Relaxed structures: I4/mmm In(101) on I4/mmm HfH2(101)

10 cells of In(101) on 10 of HfH2(101), with [31-3] along [1-2-1]; the film is strained by +1.8% and −1.9% in the plane and +0.3% along its normal. The learned potential PET-MAD placed the film on the substrate, for up to three pairs of terminations. DFT then relaxed up to 6 Å on each side of the interface, with the rest of the substrate held and the rest of the film rigid, and the same atoms of each slab alone.

The interface (H80Hf40In50), relaxed in r2SCAN+rVV10:
170
Lattice="-1.0245 8.7769 0 -11.191 2.9256 0 0 0 35.84" pbc="T T F"
H -2.265 1.416 6.789
H -10.201 4.341 6.789
H -6.947 4.341 6.789
H -3.692 4.341 6.789
H -11.628 7.267 6.789
H -8.373 7.267 6.789
H -5.118 7.267 6.789
H -1.863 7.267 6.789
H -9.8 10.193 6.789
H -6.545 10.193 6.789
Hf -7.12 2.41 7.6
Hf -3.865 2.41 7.6
Hf -0.61 2.41 7.6
Hf -8.547 5.336 7.6
Hf -5.292 5.336 7.6
Hf -2.037 5.336 7.6
Hf -9.973 8.262 7.6
Hf -6.718 8.262 7.6
Hf -3.463 8.262 7.6
Hf -11.399 11.187 7.6
H -0.83 0.511 8.286
H -8.766 3.437 8.286
H -5.511 3.437 8.286
H -2.256 3.437 8.286
H -10.193 6.362 8.286
H -6.938 6.362 8.286
H -3.683 6.362 8.286
H -11.619 9.288 8.286
H -8.364 9.288 8.286
H -5.109 9.288 8.286
H -7.351 2.556 9.617
H -4.096 2.556 9.617
H -0.842 2.556 9.617
H -8.778 5.482 9.617
H -5.523 5.482 9.617
H -2.268 5.482 9.617
H -10.204 8.407 9.617
H -6.949 8.407 9.617
H -3.694 8.407 9.617
H -11.631 11.333 9.617
Hf -1.044 0.648 10.353
Hf -8.98 3.574 10.353
Hf -5.725 3.574 10.353
Hf -2.471 3.574 10.353
Hf -10.407 6.5 10.353
Hf -7.152 6.5 10.353
Hf -3.897 6.5 10.353
Hf -11.833 9.425 10.353
Hf -8.578 9.425 10.353
Hf -5.324 9.425 10.353
H -5.922 1.664 11.022
H -2.667 1.664 11.022
H -10.603 4.59 11.022
H -7.348 4.59 11.022
H -4.093 4.59 11.022
H -0.839 4.59 11.022
H -8.775 7.516 11.022
H -5.52 7.516 11.022
H -2.265 7.516 11.022
H -10.201 10.441 11.022
H -1.249 0.785 12.381
H -9.187 3.711 12.383
H -5.936 3.708 12.382
H -2.679 3.708 12.38
H -10.611 6.632 12.381
H -7.358 6.63 12.382
H -4.103 6.633 12.38
H -0.847 6.633 12.379
H -8.787 9.557 12.381
H -5.532 9.559 12.38
Hf -6.153 1.811 13.058
Hf -2.895 1.811 13.056
Hf -10.827 4.737 13.062
Hf -7.576 4.735 13.066
Hf -4.324 4.734 13.055
Hf -1.064 4.732 13.052
Hf -8.997 7.657 13.057
Hf -5.745 7.66 13.055
Hf -2.489 7.662 13.053
Hf -10.429 10.591 13.056
H -2.665 5.735 13.746
H -10.6 8.662 13.748
H -7.751 2.813 13.769
H -4.496 2.81 13.761
H -1.239 2.811 13.763
H -9.175 5.738 13.777
H -5.921 5.737 13.768
H -7.346 8.662 13.758
H -4.092 8.662 13.754
H -12.028 11.591 13.762
H -6.24 1.87 15.068
H -2.976 1.871 15.069
H -10.906 4.8 15.077
H -7.657 4.796 15.081
H -4.404 4.788 15.062
H -1.142 4.788 15.055
H -9.076 7.717 15.066
H -5.824 7.717 15.066
H -2.569 7.721 15.059
H -10.513 10.653 15.063
Hf -4.599 2.876 15.835
Hf -1.332 2.885 15.841
Hf -6.002 5.803 15.842
Hf -2.752 5.8 15.813
Hf -10.694 8.736 15.816
Hf -7.435 8.732 15.832
Hf -4.177 8.732 15.826
Hf -12.125 11.661 15.842
Hf -7.854 2.886 15.852
Hf -9.258 5.818 15.863
H -1.502 0.961 16.315
H -9.443 3.888 16.322
H -6.185 3.878 16.32
H -2.933 3.877 16.292
H -10.862 6.813 16.3
H -7.592 6.808 16.32
H -4.338 6.806 16.281
H -1.098 6.805 16.271
H -9.036 9.729 16.276
H -5.773 9.728 16.3
In -6.355 1.832 18.414
In -11.053 4.818 18.444
In -4.423 4.861 18.387
In -1.213 4.855 18.371
In -9.165 7.778 18.402
In -5.843 7.804 18.405
In -2.631 7.777 18.386
In -10.622 10.618 18.406
In -3.122 1.925 18.453
In -7.765 4.782 18.464
In -6.208 5.969 20.967
In -1.519 1.297 21.11
In -3.771 3.811 21.142
In -5.65 9.253 21.112
In -6.86 2.708 21.23
In -0.681 4.415 21.248
In -9.486 4.8 21.167
In -2.982 6.925 21.213
In -8.746 8.011 21.321
In -10.975 10.415 21.346
In -4.895 1.481 24.046
In -1.743 2.359 24.046
In -10.491 2.944 24.046
In -7.338 3.822 24.046
In -4.186 4.7 24.046
In -1.034 5.577 24.046
In -9.781 6.162 24.046
In -6.629 7.04 24.046
In -3.477 7.918 24.046
In -9.072 9.381 24.046
In -3.023 0.978 26.685
In -8.619 2.441 26.685
In -5.466 3.319 26.685
In -2.314 4.196 26.685
In -11.062 4.781 26.685
In -7.91 5.659 26.685
In -4.757 6.537 26.685
In -1.605 7.415 26.685
In -10.353 8 26.685
In -7.2 8.877 26.685
In -1.158 0.458 29.393
In -6.753 1.92 29.393
In -3.601 2.798 29.393
In -0.449 3.676 29.393
In -9.196 4.261 29.393
In -6.044 5.139 29.393
In -2.892 6.016 29.393
In -8.487 7.479 29.393
In -5.335 8.357 29.393
In -10.93 9.82 29.393

The strained slab of I4/mmm In(101) alone (In50), relaxed in r2SCAN+rVV10:
50
Lattice="-1.0245 8.7769 0 -11.191 2.9256 0 0 0 24" pbc="T T F"
In -3.301 1.616 6.569
In -8.901 3.103 6.58
In -5.745 3.973 6.573
In -2.592 4.833 6.571
In -11.343 5.428 6.575
In -8.191 6.323 6.579
In -5.036 7.183 6.572
In -1.883 8.053 6.574
In -10.634 8.654 6.581
In -7.483 9.54 6.577
In -1.378 1.014 9.29
In -6.974 2.489 9.294
In -3.82 3.349 9.288
In -0.67 4.24 9.292
In -9.418 4.834 9.295
In -6.263 5.699 9.292
In -3.112 6.57 9.289
In -8.707 8.051 9.296
In -5.555 8.913 9.29
In -11.151 10.389 9.294
In -5.086 2.025 11.987
In -1.934 2.903 11.987
In -10.682 3.488 11.987
In -7.529 4.365 11.987
In -4.377 5.243 11.987
In -1.224 6.121 11.987
In -9.972 6.706 11.987
In -6.82 7.584 11.987
In -3.668 8.461 11.987
In -9.263 9.924 11.987
In -3.214 1.522 14.625
In -8.81 2.984 14.625
In -5.657 3.862 14.625
In -2.505 4.74 14.625
In -11.253 5.325 14.625
In -8.1 6.203 14.625
In -4.948 7.08 14.625
In -1.796 7.958 14.625
In -10.543 8.543 14.625
In -7.391 9.421 14.625
In -1.349 1.001 17.334
In -6.944 2.464 17.334
In -3.792 3.342 17.334
In -0.639 4.219 17.334
In -9.387 4.804 17.334
In -6.235 5.682 17.334
In -3.083 6.56 17.334
In -8.678 8.023 17.334
In -5.526 8.9 17.334
In -11.121 10.363 17.334
